Relaxed point defects in InAl3P4 (P-43m)

Each is one defect in a periodic cell, named by the atoms that it adds and removes. Nearby atoms may have rearranged, and its site needn't be the most stable one. Unless it was free, the lattice is the bulk crystal's, which may come from another functional.

Fe in place of one Al atom (Al17FeIn6P24, charge +2, atomic moments summing to 2.8 μB), loosely relaxed in r2SCAN:
48
Lattice="-5.5803 -5.5803 5.5803 -5.5803 5.5803 5.5803 -5.5803 0 -11.1606" pbc="T T T"
P -7.062 -1.44 -9.67
P -7.064 1.589 -7.122
P -9.712 -1.445 -7.019
P -9.766 4.178 -6.971
Al -8.33 -2.733 -5.592
In -5.515 0.072 -5.636
In -11.16 -0.045 -5.527
Al -8.428 2.85 -5.548
P -6.994 -1.4 -4.172
P -9.724 1.453 -4.119
P -9.703 -3.99 -4.011
P -12.65 -1.549 -3.989
Fe -11.173 -2.787 -2.78
Al -8.331 0.028 -2.844
Al -2.797 0.005 -2.78
Al -11.17 2.806 -2.781
Al -5.589 2.796 -2.772
Al -14.008 0.028 -2.719
P -9.692 -1.554 -1.57
P -6.989 -4.109 -1.463
P -4.12 -1.456 -1.459
P -7.049 1.453 -1.455
P -9.697 4.136 -1.472
P -12.617 1.457 -1.441
Al -8.32 -2.829 0.009
In -11.18 -0.045 -0.038
In -5.593 -0.009 -0.01
Al -8.367 2.796 0.002
In -0.082 0.069 0.068
P -9.692 1.417 1.419
P -9.701 -4.089 1.462
P -12.626 -1.441 1.461
P -7.045 -1.447 1.452
P -4.193 1.471 1.484
P -7.054 4.128 1.477
Al -5.59 -2.783 2.789
Al -13.911 0.015 2.839
Al -8.381 -0.018 2.799
Al -2.847 0.016 2.761
Al -11.13 2.799 2.752
Al -5.634 2.798 2.849
P -7.057 -4.085 4.14
P -9.712 -1.453 4.145
P -7.07 1.414 4.183
Al -8.438 -2.828 5.594
In -11.162 -0.009 5.604
Al -8.392 2.795 5.6
P -9.711 1.454 7.056
